Relaxed structures from a DFT study of gaseous B(vinyl); name: vinylboron

They can include metastable forms and fragments. An ion may have rearranged or come apart. Learned potentials proposed many of the starting structures.

The neutral form of B(vinyl) (1 B, 2 C and 3 H atoms, singlet), relaxed in ωB97X-D3(BJ):
6
pbc="F F F"
B -1.062 1.306 -0.706
C 0.61 -0.08 0.27
C -0.627 -0.093 -0.243
H 1.179 0.846 0.323
H 1.104 -0.967 0.656
H -1.205 -1.012 -0.3

The cation of B(vinyl) (1 B, 2 C and 3 H atoms, charge +1, doublet), relaxed in ωB97X-D3(BJ):
6
pbc="F F F"
B -1.076 1.237 -0.713
C 0.628 -0.062 0.279
C -0.622 -0.072 -0.249
H 1.233 0.839 0.348
H 1.075 -0.977 0.659
H -1.237 -0.965 -0.324

The anion of B(vinyl) (1 B, 2 C and 3 H atoms, charge -1, doublet), relaxed in ωB97X-D3(BJ):
6
pbc="F F F"
B -1.344 1.182 -0.814
C 0.69 -0.087 0.31
C -0.58 0.049 -0.256
H 1.354 0.767 0.413
H 1.066 -1.041 0.669
H -1.185 -0.87 -0.322
